Relaxed point defects in SbTe2 (C2/m)

Each is one defect in a periodic cell, named by the atoms that it adds and removes. Nearby atoms may have rearranged, and its site needn't be the most stable one. Unless it was free, the lattice is the bulk crystal's, which may come from another functional.

One interstitial H atom (HSb16Te32, charge +1), loosely relaxed in r2SCAN+rVV10:
49
Lattice="-9.0085 -6.4918 0.1836 1.2205 -6.4918 10.4714 -7.788 4.3278 10.655" pbc="T T T"
Te -8.001 -4.298 3.745
Sb -10.033 -6.471 4.583
Te -5.102 -6.526 4.706
Te -5.099 -2.143 4.764
Te -2.621 -2.107 5.944
Te -11.641 -4.289 6.102
Sb -6.697 -4.333 6.247
Sb -6.701 -8.644 6.256
Sb -6.709 0.009 6.299
Te 0.254 -4.317 6.934
Te -8.74 -6.481 7.097
Te -8.749 -2.16 7.105
Te -3.686 -8.673 8.923
Te -3.606 -4.275 8.87
Te -3.713 -0.061 8.856
Te -12.742 -2.093 9.012
Sb -10.913 -4.301 9.675
Sb -1.604 -6.534 9.765
Sb -10.698 -8.769 9.933
Te -6.547 -6.528 9.894
Te -6.628 -2.111 9.919
Sb -10.671 0.046 9.95
Te -6.64 2.17 9.918
Te -6.61 -10.766 9.963
Te -8.963 -10.885 11.427
Te -8.836 -6.186 11.411
Sb -4.927 -4.306 11.397
Te -8.984 -2.259 11.387
Sb -4.931 -0.005 11.425
Te -8.953 2.173 11.427
Sb -4.89 -8.639 11.498
H -8.66 -4.375 11.521
Sb -13.972 -2.127 11.578
Te -2.899 -6.441 12.284
Te -11.87 -4.313 12.356
Te -11.939 -8.653 12.476
Te -11.916 -0.005 12.483
Te -6.788 -2.137 14.22
Te -6.772 -6.46 14.251
Te -15.788 -4.316 14.404
Sb -8.826 -8.607 15.064
Sb -8.839 -4.295 15.088
Sb -8.837 0.026 15.083
Te -3.896 -4.349 15.219
Te -12.878 -6.486 15.382
Te -10.422 -6.437 16.61
Te -10.44 -2.129 16.598
Sb -5.48 -2.155 16.722
Te -7.53 -4.307 17.591

One interstitial H atom (HSb16Te32, charge -1), loosely relaxed in r2SCAN+rVV10:
49
Lattice="-9.0085 -6.4918 0.1836 1.2205 -6.4918 10.4714 -7.788 4.3278 10.655" pbc="T T T"
Te -4.251 -4.242 1.876
Te -8.021 -4.322 3.789
Sb -10.083 -6.48 4.581
Te -5.152 -6.502 4.789
Te -5.159 -2.193 4.783
Te -2.659 -2.149 5.914
Te -11.67 -4.277 6.109
Sb -6.733 -8.684 6.295
Sb -6.749 -4.318 6.335
Sb -6.745 -0.025 6.309
Te 0.231 -4.352 6.915
Te -8.794 -6.512 7.108
Te -8.82 -2.168 7.128
Te -3.602 -4.419 8.81
Te -3.62 -8.692 8.883
Te -12.557 -6.368 9.022
Te -12.61 -2.15 9.128
Te -6.408 -2.19 9.558
Sb -1.662 -6.49 9.744
Te -6.641 -10.886 9.907
Sb -10.619 -8.662 9.907
Te -6.674 -6.464 9.853
Te -6.655 2.15 9.92
Sb -10.63 -4.316 10.067
Sb -10.585 -0.016 10.106
Sb -5.038 -4.202 11.224
Sb -5.042 -0.117 11.225
Te -8.957 -10.782 11.4
Sb -4.946 -8.611 11.379
Te -8.949 -6.572 11.417
Te -8.92 2.22 11.494
Sb -13.952 -2.203 11.613
Te -9 -2.113 11.696
Te -2.958 -6.495 12.254
Te -11.945 -8.673 12.4
Te -12.05 -4.447 12.506
H -10.265 -2.041 12.863
Te -6.779 -6.486 14.237
Te -6.78 -2.156 14.228
Te -15.808 -4.321 14.422
Sb -8.855 -8.637 15.05
Sb -8.851 -4.332 15.043
Sb -8.841 0.012 15.04
Te -3.924 -4.378 15.227
Te -12.932 -6.558 15.415
Te -10.449 -6.455 16.586
Te -10.437 -2.157 16.564
Sb -5.496 -2.2 16.772
Te -7.583 -4.344 17.577
